Relaxed structures: Pnma LaYO3(001) on P-62m SrAs(10-10)

1 cell of LaYO3(001) on 1 of SrAs(10-10), with [100] along [0001]; the film is strained by +2.8% and −2.6% in the plane and −0.1% along its normal. The learned potential PET-MAD placed the film on the substrate, for up to three pairs of terminations. DFT then relaxed up to 6 Å on each side of the interface, with the rest of the substrate held and the rest of the film rigid, and the same atoms of each slab alone.

The interface (24 As, 14 La, 42 O, 24 Sr and 14 Y atoms), relaxed in r2SCAN+rVV10:
118
Lattice="6.2422 0 0 0 8.2628 0 0 0 61.44" pbc="T T F"
Sr 3.122 2.33 6.9
As 1.247 0.028 6.992
As 4.988 0.028 6.987
Sr 0.001 5.605 7.128
As 1.867 4.143 9.186
As 4.378 4.144 9.183
Sr 6.239 1.588 9.34
Sr 3.121 7.087 9.28
Sr 0 5.413 11.493
As 1.277 0 11.657
As 4.966 0 11.657
Sr 3.121 2.665 11.813
Sr 3.121 6.796 13.887
As 1.277 4.131 14.043
As 4.966 4.131 14.043
Sr 0 1.282 14.208
As 1.875 0 16.428
As 4.367 0 16.428
Sr 3.121 2.934 16.428
Sr 0 5.699 16.428
Sr 0 1.282 18.648
As 1.277 4.131 18.813
As 4.966 4.131 18.813
Sr 3.121 6.796 18.969
Sr 3.121 2.665 21.043
As 1.277 0 21.199
As 4.966 0 21.199
Sr 0 5.413 21.363
Sr 0 1.568 23.584
As 1.875 4.131 23.584
As 4.367 4.131 23.584
Sr 3.121 7.065 23.584
Sr 0 5.413 25.804
As 1.277 0 25.969
As 4.966 0 25.969
Sr 3.121 2.665 26.124
Sr 3.121 6.796 28.199
As 1.277 4.131 28.354
As 4.966 4.131 28.354
Sr 0 1.282 28.519
As 4.364 0.015 30.694
Sr 0.021 5.663 30.741
As 1.854 0.019 30.76
Sr 3.117 2.952 30.794
Sr 6.155 1.381 32.893
Sr 3.189 6.571 33.01
As 5.008 4.161 33.145
As 1.283 4.107 33.239
O 6.145 0.967 35.237
O 3.348 7.125 35.278
O 3.377 3.062 35.921
La 2.244 1.027 36.074
Y 5.494 3.117 36.185
La 2.249 5.042 36.231
Y 5.41 7.332 36.258
O 6.022 5.226 36.717
O 1.17 2.618 37.451
O 1.112 7.786 37.471
O 4.367 8.07 37.935
O 4.791 2.924 38.317
O 2.996 5.235 38.374
La 6.079 1.142 39.106
Y 2.684 3.112 39.14
La 5.478 5.11 39.232
Y 2.597 7.298 39.171
O 2.242 1.094 39.94
O 0.771 3.706 40.324
O 0.719 6.691 40.307
O 3.818 3.717 40.992
O 3.813 6.717 40.995
O 5.339 1.085 41.313
La 2.279 5.216 42.019
Y 5.733 3.15 42.104
Y 5.732 7.283 42.106
La 2.943 1.085 42.191
O 6.125 5.216 42.897
O 1.407 2.584 43.218
O 1.406 7.848 43.217
O 4.527 2.583 43.925
O 4.528 7.849 43.925
O 3.004 5.216 44.246
La 6.065 1.085 44.952
Y 2.612 3.15 45.038
Y 2.611 7.283 45.036
La 5.4 5.216 45.123
O 2.219 1.085 45.829
O 0.691 6.719 46.147
O 0.699 3.717 46.151
O 3.818 3.717 46.857
O 3.813 6.717 46.86
O 5.339 1.085 47.178
La 2.279 5.216 47.884
Y 5.733 3.15 47.969
Y 5.732 7.283 47.971
La 2.943 1.085 48.055
O 6.125 5.216 48.762
O 1.407 2.584 49.082
O 1.406 7.848 49.082
O 4.527 2.583 49.79
O 4.528 7.849 49.79
O 2.999 5.216 50.118
La 6.109 1.086 50.782
Y 2.64 3.168 50.933
Y 2.64 7.262 50.933
La 5.36 5.214 51.002
O 2.253 1.084 51.688
O 0.551 3.457 51.783
O 0.55 6.974 51.783
O 3.925 3.744 52.725
O 3.925 6.688 52.727
O 5.311 1.084 53.559
Y 6.017 3.175 53.752
Y 6.016 7.256 53.75
La 2.922 1.086 53.882
La 2.533 5.217 54.101
O 0.064 5.215 54.329
O 1.821 2.96 54.584
O 1.821 7.469 54.582

The strained slab of Pnma LaYO3(001) alone (14 La, 42 O and 14 Y atoms), relaxed in r2SCAN+rVV10:
70
Lattice="6.2422 0 0 0 8.2628 0 0 0 33.6" pbc="T T F"
O 6.064 1.099 7.239
O 3.33 3.252 7.298
O 3.33 7.21 7.296
La 2.127 1.099 7.699
Y 5.393 3.085 8.03
La 2.274 5.231 7.976
Y 5.392 7.377 8.03
O 6.052 5.231 8.166
O 1.212 2.669 9.221
O 1.211 7.791 9.221
O 4.665 2.796 10.015
O 4.663 7.668 10.014
O 2.999 5.231 10.133
La 6.107 1.099 10.885
Y 2.622 3.145 10.926
Y 2.621 7.316 10.927
La 5.42 5.23 11.047
O 2.247 1.099 11.721
O 0.729 3.756 12.09
O 0.726 6.707 12.09
O 3.826 3.731 12.775
O 3.821 6.731 12.778
O 5.347 1.099 13.096
La 2.287 5.23 13.802
Y 5.74 3.164 13.887
Y 5.739 7.297 13.889
La 2.951 1.099 13.973
O 6.133 5.23 14.68
O 1.414 2.598 15
O 1.414 7.862 15
O 4.534 2.597 15.708
O 4.535 7.863 15.708
O 3.012 5.231 16.029
La 6.073 1.099 16.735
Y 2.62 3.164 16.821
Y 2.619 7.297 16.819
La 5.408 5.23 16.906
O 2.227 1.099 17.612
O 0.706 3.731 17.934
O 0.699 6.734 17.93
O 3.826 3.731 18.64
O 3.821 6.731 18.642
O 5.347 1.099 18.961
La 2.287 5.23 19.667
La 2.951 1.099 19.838
Y 5.74 3.164 19.752
Y 5.739 7.297 19.754
O 6.133 5.23 20.544
O 1.414 2.598 20.865
O 1.414 7.862 20.865
O 4.534 2.597 21.573
O 4.535 7.863 21.573
O 3.006 5.23 21.901
La 6.117 1.1 22.565
Y 2.648 3.183 22.716
Y 2.648 7.276 22.716
La 5.367 5.228 22.785
O 2.261 1.098 23.471
O 0.559 3.471 23.566
O 0.557 6.988 23.566
O 3.933 3.758 24.507
O 3.933 6.702 24.51
O 5.319 1.098 25.341
Y 6.024 3.189 25.534
Y 6.023 7.27 25.533
La 2.929 1.1 25.665
La 2.541 5.231 25.884
O 0.072 5.229 26.112
O 1.828 2.974 26.367
O 1.829 7.483 26.365
